Relaxed structures from a DFT study of these cases:
- a 2-atom Cu cluster on bare WC(0001), ending in W
- a single Cu adatom on bare WC(0001), ending in W
- a 3-atom Cu cluster on bare WC(0001), ending in W
- a 4-atom Cu cluster on bare WC(0001), ending in W
- a 5-atom Cu cluster on bare WC(0001), ending in W
- a 6-atom Cu cluster on bare WC(0001), ending in W

They can include metastable forms and reference structures, such as a clean host or a free molecule. Learned potentials proposed many of the starting structures, and made any amorphous part.

A slab (C36Cu4W48), relaxed in PBEsol with the first 36 atoms held:
88
Lattice="10.0706 0 0 -5.0353 8.7213 0 0 0 27" pbc="T T F"
W 0 0 2
W 5.035 0 2
W 2.518 1.454 2
W 7.553 1.454 2
W 0 2.907 2
W 5.035 2.907 2
W -2.518 4.361 2
W 2.518 4.361 2
W 0 5.814 2
W 5.035 5.814 2
W -2.518 7.268 2
W 2.518 7.268 2
C 1.678 0 3.416
C 6.714 0 3.416
C -0.839 1.454 3.416
C 4.196 1.454 3.416
C 1.678 2.907 3.416
C 6.714 2.907 3.416
C -0.839 4.361 3.416
C 4.196 4.361 3.416
C -3.357 5.814 3.416
C 1.678 5.814 3.416
C -0.839 7.268 3.416
C 4.196 7.268 3.416
W 0 0 4.833
W 5.035 0 4.833
W 2.518 1.454 4.833
W 7.553 1.454 4.833
W 0 2.907 4.833
W 5.035 2.907 4.833
W -2.518 4.361 4.833
W 2.518 4.361 4.833
W 0 5.814 4.833
W 5.035 5.814 4.833
W -2.518 7.268 4.833
W 2.518 7.268 4.833
C 1.681 0.001 6.249
C 6.712 -0.001 6.246
C -0.839 1.454 6.247
C 4.195 1.452 6.249
C 6.713 2.909 6.246
C 4.195 4.361 6.247
C -3.355 5.815 6.246
C 4.195 7.269 6.246
C 1.679 2.906 6.251
C -0.839 4.361 6.251
C 1.678 5.814 6.251
C -0.838 7.266 6.25
W 5.034 0.001 7.661
W 2.517 1.454 7.666
W 7.549 1.452 7.652
W -0.001 2.907 7.664
W 5.036 2.906 7.655
W -2.518 4.361 7.659
W 2.519 4.362 7.664
W 0.001 5.813 7.666
W 5.039 5.817 7.652
W -2.518 7.269 7.661
W 2.518 7.269 7.659
W -5.035 8.72 7.655
C 6.712 0.001 9.084
C 9.219 1.44 9.073
C 4.199 1.454 9.093
C 1.68 2.905 9.107
C 6.709 2.907 9.086
C -0.848 4.35 9.095
C 4.214 4.364 9.074
C -3.357 5.817 9.084
C 1.692 5.817 9.095
C -0.842 7.273 9.087
C 4.199 7.272 9.086
C -3.359 8.719 9.093
W 7.54 1.444 10.423
W 5.037 2.908 10.434
W 7.524 4.353 10.446
W 5.05 5.821 10.423
W 2.539 7.29 10.446
W 5.034 8.72 10.434
W 5.034 0.02 10.45
W 2.52 1.449 10.463
W -0.05 2.851 10.45
W 2.591 4.376 10.451
W -0.012 5.835 10.479
W -2.535 7.279 10.45
Cu 1.57 3.095 12.375
Cu -0.645 4.47 12.442
Cu 1.487 5.701 12.442
Cu -0.701 7.028 12.47

A slab (C36Cu4W48), relaxed in RPBE with the first 36 atoms held:
88
Lattice="10.0706 0 0 -5.0353 8.7213 0 0 0 27" pbc="T T F"
W 0 0 2
W 5.035 0 2
W 2.518 1.454 2
W 7.553 1.454 2
W 0 2.907 2
W 5.035 2.907 2
W -2.518 4.361 2
W 2.518 4.361 2
W 0 5.814 2
W 5.035 5.814 2
W -2.518 7.268 2
W 2.518 7.268 2
C 1.678 0 3.416
C 6.714 0 3.416
C -0.839 1.454 3.416
C 4.196 1.454 3.416
C 1.678 2.907 3.416
C 6.714 2.907 3.416
C -0.839 4.361 3.416
C 4.196 4.361 3.416
C -3.357 5.814 3.416
C 1.678 5.814 3.416
C -0.839 7.268 3.416
C 4.196 7.268 3.416
W 0 0 4.833
W 5.035 0 4.833
W 2.518 1.454 4.833
W 7.553 1.454 4.833
W 0 2.907 4.833
W 5.035 2.907 4.833
W -2.518 4.361 4.833
W 2.518 4.361 4.833
W 0 5.814 4.833
W 5.035 5.814 4.833
W -2.518 7.268 4.833
W 2.518 7.268 4.833
C 1.677 0 6.273
C 6.714 -0.001 6.277
C -0.839 1.453 6.274
C 4.197 1.452 6.273
C 1.679 2.909 6.273
C 6.715 2.906 6.273
C -0.839 4.362 6.273
C 4.196 4.361 6.274
C 1.679 5.815 6.277
C 6.712 5.814 6.273
C -0.839 7.268 6.274
C 4.195 7.268 6.277
W 0 0 7.706
W 5.036 0 7.706
W 2.518 1.454 7.698
W 7.553 1.453 7.706
W 0 2.907 7.699
W 5.035 2.907 7.699
W -2.518 4.361 7.698
W 2.517 4.361 7.706
W 0.001 5.814 7.706
W 5.035 5.815 7.706
W -2.518 7.268 7.699
W 2.518 7.268 7.713
C 1.679 0.001 9.153
C 6.71 0.006 9.167
C -0.836 1.459 9.154
C 4.195 1.453 9.153
C 1.679 2.907 9.153
C 6.714 2.908 9.153
C -0.84 4.361 9.153
C 4.199 4.356 9.154
C -3.357 5.814 9.153
C 1.675 5.808 9.167
C -0.845 7.268 9.154
C 4.203 7.268 9.167
W 0.02 0.021 10.54
W 5.008 0.007 10.54
W 2.518 1.454 10.509
W 7.561 1.481 10.54
W -0.002 2.904 10.515
W 5.034 2.91 10.515
W 2.525 4.333 10.54
W -2.518 4.361 10.509
W -0.028 5.807 10.54
W 5.055 5.794 10.54
W -2.515 7.268 10.515
W 2.518 7.268 10.565
Cu 1.749 5.937 12.621
Cu 4.054 7.269 12.621
Cu 1.75 8.598 12.621
Cu 2.517 7.268 14.539

A slab (C36Cu4W48), relaxed in PBEsol with the first 36 atoms held:
88
Lattice="10.0706 0 0 -5.0353 8.7213 0 0 0 27" pbc="T T F"
W 0 0 2
W 5.035 0 2
W 2.518 1.454 2
W 7.553 1.454 2
W 0 2.907 2
W 5.035 2.907 2
W -2.518 4.361 2
W 2.518 4.361 2
W 0 5.814 2
W 5.035 5.814 2
W -2.518 7.268 2
W 2.518 7.268 2
C 1.678 0 3.416
C 6.714 0 3.416
C -0.839 1.454 3.416
C 4.196 1.454 3.416
C 1.678 2.907 3.416
C 6.714 2.907 3.416
C -0.839 4.361 3.416
C 4.196 4.361 3.416
C -3.357 5.814 3.416
C 1.678 5.814 3.416
C -0.839 7.268 3.416
C 4.196 7.268 3.416
W 0 0 4.833
W 5.035 0 4.833
W 2.518 1.454 4.833
W 7.553 1.454 4.833
W 0 2.907 4.833
W 5.035 2.907 4.833
W -2.518 4.361 4.833
W 2.518 4.361 4.833
W 0 5.814 4.833
W 5.035 5.814 4.833
W -2.518 7.268 4.833
W 2.518 7.268 4.833
C 1.677 0.001 6.249
C -0.839 1.454 6.25
C 4.196 1.452 6.249
C 1.68 2.908 6.249
C 6.715 2.906 6.249
C -0.839 4.362 6.249
C 4.196 4.361 6.25
C 6.712 5.814 6.249
C -0.839 7.268 6.25
C 6.714 0 6.252
C 1.679 5.814 6.252
C 4.196 7.268 6.253
W 0.001 0 7.662
W 5.035 0 7.662
W 2.518 1.454 7.655
W 7.553 1.454 7.662
W 0 2.908 7.656
W 5.036 2.907 7.656
W -2.518 4.361 7.655
W 2.518 4.36 7.662
W -0.001 5.814 7.662
W 5.036 5.814 7.662
W -2.518 7.268 7.656
W 2.518 7.268 7.666
C 1.679 0 9.089
C 6.708 0.011 9.096
C -0.836 1.459 9.09
C 4.195 1.454 9.089
C 1.678 2.906 9.089
C 6.713 2.908 9.089
C -0.84 4.36 9.089
C 4.199 4.355 9.09
C -3.356 5.814 9.089
C 1.672 5.804 9.096
C -0.846 7.268 9.09
C 4.208 7.268 9.096
W 2.518 1.454 10.424
W -0.002 2.904 10.431
W 5.033 2.911 10.431
W -2.518 4.361 10.424
W -2.513 7.268 10.431
W 0.021 0.021 10.454
W 5.007 0.008 10.454
W 7.56 1.482 10.454
W 2.525 4.333 10.454
W -0.028 5.807 10.454
W 5.056 5.794 10.454
W 2.518 7.268 10.46
Cu 1.762 5.959 12.443
Cu 4.028 7.27 12.443
Cu 1.763 8.576 12.443
Cu 2.517 7.267 14.273

A slab (C36Cu5W48), relaxed in r2SCAN+rVV10 with the first 36 atoms held:
89
Lattice="10.0706 0 0 -5.0353 8.7213 0 0 0 27" pbc="T T F"
W 0 0 2
W 5.035 0 2
W 2.518 1.454 2
W 7.553 1.454 2
W 0 2.907 2
W 5.035 2.907 2
W -2.518 4.361 2
W 2.518 4.361 2
W 0 5.814 2
W 5.035 5.814 2
W -2.518 7.268 2
W 2.518 7.268 2
C 1.678 0 3.416
C 6.714 0 3.416
C -0.839 1.454 3.416
C 4.196 1.454 3.416
C 1.678 2.907 3.416
C 6.714 2.907 3.416
C -0.839 4.361 3.416
C 4.196 4.361 3.416
C -3.357 5.814 3.416
C 1.678 5.814 3.416
C -0.839 7.268 3.416
C 4.196 7.268 3.416
W 0 0 4.833
W 5.035 0 4.833
W 2.518 1.454 4.833
W 7.553 1.454 4.833
W 0 2.907 4.833
W 5.035 2.907 4.833
W -2.518 4.361 4.833
W 2.518 4.361 4.833
W 0 5.814 4.833
W 5.035 5.814 4.833
W -2.518 7.268 4.833
W 2.518 7.268 4.833
C -0.84 4.362 6.25
C 1.679 0 6.255
C -0.839 1.453 6.251
C 4.196 1.452 6.254
C 1.681 2.907 6.253
C 6.713 2.908 6.25
C 4.196 4.362 6.255
C -3.358 5.816 6.254
C 1.68 5.814 6.254
C -0.84 7.268 6.255
C 4.196 7.267 6.255
C 1.677 8.719 6.253
W -0.001 0.003 7.669
W 2.517 1.453 7.672
W 7.55 1.455 7.661
W 0 2.911 7.661
W 5.034 2.905 7.666
W -2.518 4.361 7.665
W 2.518 4.36 7.67
W 0.003 5.814 7.666
W 5.035 5.814 7.672
W -2.517 7.268 7.672
W 2.519 7.268 7.672
W 0.001 8.72 7.67
C 1.672 0.013 9.11
C 6.712 0 9.103
C 4.197 1.448 9.103
C -0.849 1.471 9.083
C 1.68 2.909 9.103
C 6.715 2.908 9.094
C 4.193 4.349 9.102
C -0.84 4.36 9.094
C -3.351 5.805 9.097
C 1.683 5.811 9.103
C -0.827 7.264 9.101
C 4.188 7.28 9.11
W 7.546 1.464 10.444
W -0.005 2.919 10.445
W 5.053 0.007 10.474
W -0.037 0.065 10.455
W 2.513 1.473 10.477
W 5.036 2.875 10.456
W -2.5 4.33 10.462
W 2.502 4.349 10.474
W 0.028 5.798 10.457
W 5.039 5.784 10.486
W -2.493 7.25 10.487
W 2.502 7.281 10.478
Cu 4.39 4.612 12.492
Cu -3.469 6.009 12.523
Cu -1.154 7.227 12.493
Cu 4.408 7.155 12.453
Cu -3.364 8.482 12.455

A slab (C36Cu5W48), relaxed in r2SCAN+rVV10 with the first 36 atoms held:
89
Lattice="10.0706 0 0 -5.0353 8.7213 0 0 0 27" pbc="T T F"
W 0 0 2
W 5.035 0 2
W 2.518 1.454 2
W 7.553 1.454 2
W 0 2.907 2
W 5.035 2.907 2
W -2.518 4.361 2
W 2.518 4.361 2
W 0 5.814 2
W 5.035 5.814 2
W -2.518 7.268 2
W 2.518 7.268 2
C 1.678 0 3.416
C 6.714 0 3.416
C -0.839 1.454 3.416
C 4.196 1.454 3.416
C 1.678 2.907 3.416
C 6.714 2.907 3.416
C -0.839 4.361 3.416
C 4.196 4.361 3.416
C -3.357 5.814 3.416
C 1.678 5.814 3.416
C -0.839 7.268 3.416
C 4.196 7.268 3.416
W 0 0 4.833
W 5.035 0 4.833
W 2.518 1.454 4.833
W 7.553 1.454 4.833
W 0 2.907 4.833
W 5.035 2.907 4.833
W -2.518 4.361 4.833
W 2.518 4.361 4.833
W 0 5.814 4.833
W 5.035 5.814 4.833
W -2.518 7.268 4.833
W 2.518 7.268 4.833
C 1.678 0 6.253
C 6.714 0 6.256
C -0.839 1.453 6.256
C 4.197 1.454 6.253
C 1.677 2.908 6.253
C 6.713 2.908 6.254
C -0.84 4.36 6.253
C 4.196 4.361 6.254
C -3.358 5.814 6.254
C 1.679 5.815 6.253
C -0.839 7.269 6.253
C 4.197 7.266 6.255
W 0.002 0.001 7.67
W 5.036 0 7.67
W 2.52 1.455 7.663
W 7.553 1.454 7.67
W 0 2.907 7.67
W 5.033 2.909 7.667
W -2.518 4.364 7.667
W 2.516 4.359 7.664
W -0.002 5.813 7.663
W 5.035 5.814 7.671
W -2.516 7.269 7.664
W 2.516 7.267 7.67
C 1.695 0.003 9.09
C -0.824 1.45 9.111
C 4.193 1.456 9.1
C 1.678 2.906 9.103
C 6.704 2.925 9.095
C -0.84 4.365 9.101
C 4.19 4.359 9.104
C -3.352 5.819 9.103
C 1.668 5.802 9.09
C -0.838 7.268 9.103
C 4.201 7.26 9.107
C 1.675 8.707 9.111
W 2.533 1.462 10.45
W 7.531 1.492 10.462
W 0.013 2.923 10.476
W 5.015 2.923 10.468
W -2.522 4.386 10.467
W 2.513 4.354 10.454
W -0.014 5.805 10.45
W 5.036 5.814 10.478
W 2.502 7.21 10.465
W -2.509 7.268 10.454
W -4.977 8.706 10.464
W -0.02 8.719 10.476
Cu 6.902 0.056 12.448
Cu 9.09 1.319 12.448
Cu 6.872 2.633 12.506
Cu 4.104 7.428 12.481
Cu 8.348 0.078 14.295

A slab (C36Cu5W48), relaxed in r2SCAN+rVV10 with the first 36 atoms held:
89
Lattice="10.0706 0 0 -5.0353 8.7213 0 0 0 27" pbc="T T F"
W 0 0 2
W 5.035 0 2
W 2.518 1.454 2
W 7.553 1.454 2
W 0 2.907 2
W 5.035 2.907 2
W -2.518 4.361 2
W 2.518 4.361 2
W 0 5.814 2
W 5.035 5.814 2
W -2.518 7.268 2
W 2.518 7.268 2
C 1.678 0 3.416
C 6.714 0 3.416
C -0.839 1.454 3.416
C 4.196 1.454 3.416
C 1.678 2.907 3.416
C 6.714 2.907 3.416
C -0.839 4.361 3.416
C 4.196 4.361 3.416
C -3.357 5.814 3.416
C 1.678 5.814 3.416
C -0.839 7.268 3.416
C 4.196 7.268 3.416
W 0 0 4.833
W 5.035 0 4.833
W 2.518 1.454 4.833
W 7.553 1.454 4.833
W 0 2.907 4.833
W 5.035 2.907 4.833
W -2.518 4.361 4.833
W 2.518 4.361 4.833
W 0 5.814 4.833
W 5.035 5.814 4.833
W -2.518 7.268 4.833
W 2.518 7.268 4.833
C 6.715 0.002 6.253
C -0.84 1.454 6.253
C 4.196 1.454 6.253
C 1.679 2.908 6.254
C 6.713 2.907 6.256
C -0.839 4.361 6.254
C 4.194 4.361 6.256
C -3.357 5.814 6.256
C 1.679 5.814 6.254
C -0.84 7.267 6.253
C 4.196 7.268 6.253
C -3.356 8.72 6.253
W 0 0.002 7.664
W 2.517 1.452 7.665
W 7.553 1.454 7.671
W 0.003 2.906 7.668
W 5.035 2.905 7.671
W -2.517 4.361 7.67
W 2.517 4.361 7.671
W 0.003 5.815 7.668
W 5.035 5.816 7.671
W -2.518 7.268 7.671
W 2.517 7.27 7.664
W 0 8.719 7.664
C 6.713 0.002 9.103
C 4.19 1.438 9.091
C -0.835 1.452 9.101
C 1.68 2.901 9.104
C 6.703 2.896 9.111
C -0.819 4.361 9.095
C 4.187 4.361 9.107
C 1.68 5.821 9.104
C 6.704 5.825 9.112
C -0.836 7.269 9.101
C 4.19 7.283 9.091
C -3.357 8.72 9.103
W -0.001 0.017 10.45
W 2.513 1.446 10.454
W 7.56 1.435 10.476
W 0.024 2.898 10.468
W 4.994 2.864 10.466
W -2.475 4.36 10.462
W 2.518 4.361 10.478
W 0.024 5.824 10.468
W 4.994 5.858 10.465
W -2.51 7.287 10.476
W 2.513 7.276 10.454
W 0 8.705 10.45
Cu 6.668 3.099 12.453
Cu -1.155 4.361 12.504
Cu 4.379 4.363 12.478
Cu 6.668 5.62 12.452
Cu 5.955 4.36 14.298

A slab (C36Cu5W48), relaxed in RPBE with the first 36 atoms held:
89
Lattice="10.0706 0 0 -5.0353 8.7213 0 0 0 27" pbc="T T F"
W 0 0 2
W 5.035 0 2
W 2.518 1.454 2
W 7.553 1.454 2
W 0 2.907 2
W 5.035 2.907 2
W -2.518 4.361 2
W 2.518 4.361 2
W 0 5.814 2
W 5.035 5.814 2
W -2.518 7.268 2
W 2.518 7.268 2
C 1.678 0 3.416
C 6.714 0 3.416
C -0.839 1.454 3.416
C 4.196 1.454 3.416
C 1.678 2.907 3.416
C 6.714 2.907 3.416
C -0.839 4.361 3.416
C 4.196 4.361 3.416
C -3.357 5.814 3.416
C 1.678 5.814 3.416
C -0.839 7.268 3.416
C 4.196 7.268 3.416
W 0 0 4.833
W 5.035 0 4.833
W 2.518 1.454 4.833
W 7.553 1.454 4.833
W 0 2.907 4.833
W 5.035 2.907 4.833
W -2.518 4.361 4.833
W 2.518 4.361 4.833
W 0 5.814 4.833
W 5.035 5.814 4.833
W -2.518 7.268 4.833
W 2.518 7.268 4.833
C 1.679 0 6.274
C -0.839 1.453 6.27
C 4.196 1.453 6.272
C 1.681 2.907 6.272
C 6.713 2.909 6.269
C -0.84 4.362 6.269
C 4.197 4.362 6.274
C -3.358 5.815 6.274
C 1.679 5.814 6.272
C -0.841 7.268 6.274
C 4.196 7.267 6.274
C 1.678 8.719 6.272
W 0 0.001 7.705
W 2.517 1.452 7.706
W 7.551 1.455 7.696
W 0 2.909 7.696
W 5.035 2.906 7.701
W -2.519 4.363 7.701
W 2.519 4.36 7.704
W 0.001 5.814 7.701
W 5.036 5.814 7.71
W -2.518 7.267 7.71
W 2.52 7.267 7.706
W 0 8.72 7.704
C -0.846 1.465 9.137
C 6.716 2.909 9.146
C -0.841 4.36 9.146
C 1.674 0.007 9.167
C 4.198 1.45 9.153
C 1.68 2.908 9.153
C 4.196 4.355 9.155
C -3.356 5.812 9.161
C 1.681 5.81 9.153
C -0.835 7.265 9.155
C 4.192 7.275 9.167
C 1.677 8.72 9.153
W 5.051 0.007 10.537
W -0.033 0.056 10.525
W 2.517 1.474 10.542
W 7.546 1.461 10.509
W -0.003 2.916 10.509
W 5.036 2.88 10.521
W -2.501 4.333 10.527
W 2.504 4.351 10.536
W 0.023 5.8 10.521
W 2.501 7.279 10.542
W 5.028 5.783 10.573
W -2.488 7.258 10.572
Cu 4.365 4.581 12.644
Cu -1.115 7.231 12.644
Cu 4.367 7.176 12.603
Cu -3.364 8.527 12.602
Cu -3.459 5.989 12.666

A slab (C36Cu5W48), relaxed in PBEsol with the first 36 atoms held:
89
Lattice="10.0706 0 0 -5.0353 8.7213 0 0 0 27" pbc="T T F"
W 0 0 2
W 5.035 0 2
W 2.518 1.454 2
W 7.553 1.454 2
W 0 2.907 2
W 5.035 2.907 2
W -2.518 4.361 2
W 2.518 4.361 2
W 0 5.814 2
W 5.035 5.814 2
W -2.518 7.268 2
W 2.518 7.268 2
C 1.678 0 3.416
C 6.714 0 3.416
C -0.839 1.454 3.416
C 4.196 1.454 3.416
C 1.678 2.907 3.416
C 6.714 2.907 3.416
C -0.839 4.361 3.416
C 4.196 4.361 3.416
C -3.357 5.814 3.416
C 1.678 5.814 3.416
C -0.839 7.268 3.416
C 4.196 7.268 3.416
W 0 0 4.833
W 5.035 0 4.833
W 2.518 1.454 4.833
W 7.553 1.454 4.833
W 0 2.907 4.833
W 5.035 2.907 4.833
W -2.518 4.361 4.833
W 2.518 4.361 4.833
W 0 5.814 4.833
W 5.035 5.814 4.833
W -2.518 7.268 4.833
W 2.518 7.268 4.833
C 1.68 0.001 6.249
C -0.839 1.454 6.246
C 4.196 1.452 6.248
C 1.681 2.907 6.247
C 6.713 2.908 6.245
C -0.839 4.362 6.245
C 4.197 4.362 6.249
C -3.357 5.815 6.248
C 1.679 5.814 6.248
C -0.84 7.268 6.249
C 4.195 7.267 6.249
C 1.677 8.72 6.247
W -0.002 0.003 7.661
W 2.517 1.453 7.663
W 7.55 1.455 7.653
W 0 2.91 7.653
W 5.034 2.904 7.658
W -2.518 4.361 7.657
W 2.518 4.36 7.662
W 0.003 5.814 7.658
W 5.035 5.814 7.662
W -2.517 7.268 7.662
W 2.519 7.268 7.663
W 0.001 8.72 7.662
C 1.672 0.011 9.096
C 6.713 -0.001 9.091
C 4.197 1.448 9.091
C -0.849 1.471 9.072
C 1.68 2.908 9.091
C 6.715 2.908 9.083
C 4.193 4.349 9.087
C -0.84 4.36 9.083
C -3.352 5.807 9.083
C 1.683 5.811 9.091
C -0.828 7.265 9.087
C 4.19 7.279 9.096
W -0.038 0.065 10.441
W 7.545 1.462 10.426
W -0.004 2.918 10.426
W 5.035 2.877 10.44
W -2.502 4.333 10.445
W 0.026 5.8 10.44
W 5.053 0.006 10.455
W 2.515 1.472 10.46
W 2.504 4.348 10.455
W 5.035 5.785 10.462
W -2.492 7.253 10.462
W 2.504 7.28 10.46
Cu 4.41 7.162 12.424
Cu -3.372 8.483 12.424
Cu 4.384 4.612 12.462
Cu -3.467 6.005 12.487
Cu -1.15 7.231 12.462

A slab (C36Cu5W48), relaxed in RPBE with the first 36 atoms held:
89
Lattice="10.0706 0 0 -5.0353 8.7213 0 0 0 27" pbc="T T F"
W 0 0 2
W 5.035 0 2
W 2.518 1.454 2
W 7.553 1.454 2
W 0 2.907 2
W 5.035 2.907 2
W -2.518 4.361 2
W 2.518 4.361 2
W 0 5.814 2
W 5.035 5.814 2
W -2.518 7.268 2
W 2.518 7.268 2
C 1.678 0 3.416
C 6.714 0 3.416
C -0.839 1.454 3.416
C 4.196 1.454 3.416
C 1.678 2.907 3.416
C 6.714 2.907 3.416
C -0.839 4.361 3.416
C 4.196 4.361 3.416
C -3.357 5.814 3.416
C 1.678 5.814 3.416
C -0.839 7.268 3.416
C 4.196 7.268 3.416
W 0 0 4.833
W 5.035 0 4.833
W 2.518 1.454 4.833
W 7.553 1.454 4.833
W 0 2.907 4.833
W 5.035 2.907 4.833
W -2.518 4.361 4.833
W 2.518 4.361 4.833
W 0 5.814 4.833
W 5.035 5.814 4.833
W -2.518 7.268 4.833
W 2.518 7.268 4.833
C 1.677 0 6.271
C 6.714 0.001 6.276
C -0.84 1.454 6.276
C 4.197 1.454 6.272
C 1.677 2.908 6.271
C 6.714 2.906 6.274
C -0.84 4.36 6.272
C 4.196 4.361 6.273
C -3.357 5.814 6.272
C 1.679 5.815 6.271
C -0.839 7.27 6.271
C 4.197 7.267 6.274
W 0.001 0 7.707
W 5.036 0 7.705
W 2.518 1.455 7.698
W 7.553 1.453 7.71
W -0.001 2.907 7.705
W 5.034 2.908 7.702
W -2.518 4.362 7.702
W 2.516 4.36 7.699
W -0.001 5.814 7.698
W 5.035 5.814 7.705
W -2.516 7.269 7.699
W 2.517 7.268 7.707
C 1.69 0.002 9.144
C 1.671 5.805 9.144
C -0.83 1.45 9.169
C 4.193 1.456 9.152
C 1.677 2.906 9.154
C 6.707 2.918 9.151
C -0.839 4.365 9.152
C 4.191 4.358 9.154
C -3.352 5.817 9.154
C -0.838 7.269 9.154
C 4.2 7.261 9.162
C 1.677 8.711 9.169
W 2.53 1.46 10.515
W 0.014 2.926 10.542
W 5.016 2.921 10.532
W -2.52 4.385 10.532
W 2.514 4.354 10.518
W -0.012 5.807 10.515
W 5.038 5.81 10.543
W 2.504 7.216 10.537
W -2.51 7.268 10.518
W -4.984 8.707 10.537
W -0.023 8.718 10.542
W 7.533 1.489 10.551
Cu 6.863 0.048 12.602
Cu 9.116 1.349 12.603
Cu 6.842 2.686 12.644
Cu 4.124 7.394 12.624
Cu 8.355 0.064 14.518

A slab (C36Cu5W48), relaxed in PBEsol with the first 36 atoms held:
89
Lattice="10.0706 0 0 -5.0353 8.7213 0 0 0 27" pbc="T T F"
W 0 0 2
W 5.035 0 2
W 2.518 1.454 2
W 7.553 1.454 2
W 0 2.907 2
W 5.035 2.907 2
W -2.518 4.361 2
W 2.518 4.361 2
W 0 5.814 2
W 5.035 5.814 2
W -2.518 7.268 2
W 2.518 7.268 2
C 1.678 0 3.416
C 6.714 0 3.416
C -0.839 1.454 3.416
C 4.196 1.454 3.416
C 1.678 2.907 3.416
C 6.714 2.907 3.416
C -0.839 4.361 3.416
C 4.196 4.361 3.416
C -3.357 5.814 3.416
C 1.678 5.814 3.416
C -0.839 7.268 3.416
C 4.196 7.268 3.416
W 0 0 4.833
W 5.035 0 4.833
W 2.518 1.454 4.833
W 7.553 1.454 4.833
W 0 2.907 4.833
W 5.035 2.907 4.833
W -2.518 4.361 4.833
W 2.518 4.361 4.833
W 0 5.814 4.833
W 5.035 5.814 4.833
W -2.518 7.268 4.833
W 2.518 7.268 4.833
C 1.678 0 6.247
C 6.714 0 6.25
C -0.839 1.454 6.25
C 4.197 1.454 6.247
C 1.677 2.907 6.247
C 6.713 2.908 6.249
C -0.84 4.36 6.247
C 4.196 4.361 6.249
C -3.358 5.814 6.249
C 1.678 5.814 6.247
C -0.839 7.269 6.247
C 4.197 7.266 6.25
W 0.003 0 7.662
W 5.036 0 7.662
W 2.52 1.455 7.655
W 7.553 1.454 7.661
W 0 2.907 7.662
W 5.033 2.91 7.66
W -2.519 4.364 7.66
W 2.516 4.359 7.656
W -0.002 5.813 7.655
W 5.035 5.814 7.664
W -2.515 7.268 7.656
W 2.516 7.266 7.662
C 1.696 0.002 9.077
C -0.826 1.45 9.096
C 4.195 1.457 9.088
C 1.678 2.905 9.09
C 6.704 2.924 9.082
C -0.842 4.363 9.088
C 4.19 4.36 9.092
C -3.354 5.819 9.092
C 1.667 5.8 9.077
C -0.837 7.267 9.089
C 4.199 7.263 9.096
C 1.675 8.708 9.096
W 2.533 1.461 10.43
W 7.533 1.487 10.439
W 2.513 4.352 10.434
W -0.014 5.804 10.43
W 2.497 7.21 10.446
W -2.507 7.268 10.434
W -4.975 8.71 10.446
W 0.012 2.922 10.456
W 5.017 2.924 10.451
W -2.523 4.385 10.451
W 5.033 5.817 10.462
W -0.019 8.718 10.456
Cu 6.885 0.058 12.419
Cu 9.095 1.333 12.419
Cu 4.097 7.44 12.446
Cu 6.868 2.641 12.471
Cu 8.339 0.09 14.257

A slab (C36Cu6W48), relaxed in r2SCAN+rVV10 with the first 36 atoms held:
90
Lattice="10.0706 0 0 -5.0353 8.7213 0 0 0 27" pbc="T T F"
W 0 0 2
W 5.035 0 2
W 2.518 1.454 2
W 7.553 1.454 2
W 0 2.907 2
W 5.035 2.907 2
W -2.518 4.361 2
W 2.518 4.361 2
W 0 5.814 2
W 5.035 5.814 2
W -2.518 7.268 2
W 2.518 7.268 2
C 1.678 0 3.416
C 6.714 0 3.416
C -0.839 1.454 3.416
C 4.196 1.454 3.416
C 1.678 2.907 3.416
C 6.714 2.907 3.416
C -0.839 4.361 3.416
C 4.196 4.361 3.416
C -3.357 5.814 3.416
C 1.678 5.814 3.416
C -0.839 7.268 3.416
C 4.196 7.268 3.416
W 0 0 4.833
W 5.035 0 4.833
W 2.518 1.454 4.833
W 7.553 1.454 4.833
W 0 2.907 4.833
W 5.035 2.907 4.833
W -2.518 4.361 4.833
W 2.518 4.361 4.833
W 0 5.814 4.833
W 5.035 5.814 4.833
W -2.518 7.268 4.833
W 2.518 7.268 4.833
C 6.716 0.001 6.254
C -0.84 1.455 6.255
C 4.196 1.453 6.252
C 1.679 2.91 6.254
C 6.714 2.906 6.254
C -0.839 4.361 6.255
C 4.195 4.361 6.254
C -3.357 5.814 6.254
C 1.68 5.815 6.255
C -0.84 7.266 6.252
C 4.196 7.268 6.255
C -3.358 8.72 6.252
W -0.001 0.004 7.67
W 2.515 1.452 7.664
W 7.553 1.456 7.674
W 0.002 2.908 7.672
W 5.033 2.904 7.669
W -2.516 4.361 7.67
W 2.52 4.362 7.674
W 0.004 5.815 7.67
W 5.035 5.816 7.67
W -2.518 7.267 7.67
W 2.517 7.27 7.672
W 0 8.719 7.664
C 6.713 0.002 9.106
C 4.188 1.439 9.086
C -0.839 1.457 9.107
C 1.681 2.908 9.106
C 6.705 2.892 9.107
C 4.187 4.346 9.107
C -0.823 4.362 9.101
C -3.353 5.821 9.103
C 1.681 5.816 9.107
C -0.841 7.265 9.1
C 4.189 7.282 9.101
C -3.359 8.719 9.1
W 2.508 1.444 10.445
W -0.003 8.708 10.445
W -0.002 0.031 10.467
W 7.553 1.442 10.488
W 0.024 2.9 10.473
W 5.003 2.852 10.466
W -2.493 4.357 10.46
W 2.508 4.355 10.489
W 0.028 5.828 10.467
W 5.02 5.834 10.461
W -2.5 7.298 10.478
W 2.499 7.285 10.473
Cu 6.664 3.109 12.475
Cu -1.162 4.389 12.488
Cu 4.399 4.419 12.476
Cu 6.643 5.693 12.458
Cu 4.38 7.005 12.486
Cu 5.95 4.483 14.286
